Relaxed structures: P4/mmm FeNi(101) on Fddd TiSi2(010)

2 cells of FeNi(101) on 1 of TiSi2(010), with [010] along [100]; the film is strained by −1.7% and −4.4% in the plane and +3.4% along its normal. The learned potential PET-MAD placed the film on the substrate, for up to three pairs of terminations. DFT then relaxed up to 6 Å on each side of the interface, with the rest of the substrate held and the rest of the film rigid, and the same atoms of each slab alone.

The interface (12 Fe, 12 Ni, 12 Si and 6 Ti atoms), relaxed in r2SCAN+rVV10:
42
Lattice="4.7772 0 0 2.3886 4.2541 0 0 0 38.4" pbc="T T F"
Si 3.573 2.115 7.467
Ti 2.394 4.252 8.001
Si 5.971 2.13 8.743
Si 2.391 0 9.146
Ti 3.581 2.128 10.074
Si 4.777 0.001 10.757
Si 5.968 2.126 11.314
Ti 2.389 0.001 12.047
Si 3.583 2.127 12.772
Si 0 0 13.393
Ti 1.198 2.125 14.146
Si 4.779 4.252 14.825
Si 3.587 2.118 15.43
Ti 7.161 4.247 16.187
Si 1.216 2.118 16.882
Si 2.285 0.008 17.488
Ti 3.688 2.027 18.207
Si 6.761 3.838 18.741
Fe 1.762 0.805 20.036
Ni 5.317 2.95 20.387
Fe 4.148 0.866 20.637
Ni 2.946 2.946 20.555
Fe 1.666 2.106 22.436
Ni 2.86 0.024 22.508
Ni 0.49 0.03 22.586
Fe 4.064 2.183 22.617
Ni 2.857 1.418 24.604
Ni 5.258 1.425 24.623
Fe 6.449 3.542 24.582
Fe 4.063 3.554 24.654
Fe 1.668 0.666 26.688
Fe 4.057 0.666 26.688
Ni 2.862 2.793 26.688
Ni 5.251 2.793 26.688
Fe 1.668 2.082 28.797
Fe 4.057 2.082 28.797
Ni 2.862 4.209 28.797
Ni 5.251 4.209 28.797
Ni 2.862 1.372 30.906
Ni 5.251 1.372 30.906
Fe 4.057 3.499 30.906
Fe 6.445 3.499 30.906

The strained slab of P4/mmm FeNi(101) alone (12 Fe and 12 Ni atoms), relaxed in r2SCAN+rVV10:
24
Lattice="4.7772 0 0 2.3886 4.2541 0 0 0 24" pbc="T T F"
Fe 1.267 0.802 6.797
Fe 3.656 0.802 6.797
Ni 2.462 2.942 6.888
Ni 4.851 2.942 6.888
Ni 2.459 0.201 8.878
Ni 4.848 0.201 8.878
Fe 3.652 2.321 8.936
Fe 6.04 2.321 8.936
Ni 2.448 1.585 10.986
Ni 4.837 1.585 10.986
Fe 3.642 3.72 10.989
Fe 6.031 3.72 10.989
Fe 1.248 0.814 13.054
Fe 3.637 0.814 13.054
Ni 2.442 2.941 13.054
Ni 4.831 2.941 13.054
Ni 2.442 0.104 15.163
Ni 4.831 0.104 15.163
Fe 3.637 2.231 15.163
Fe 6.025 2.231 15.163
Ni 2.442 1.52 17.272
Ni 4.831 1.52 17.272
Fe 3.637 3.647 17.272
Fe 6.025 3.647 17.272
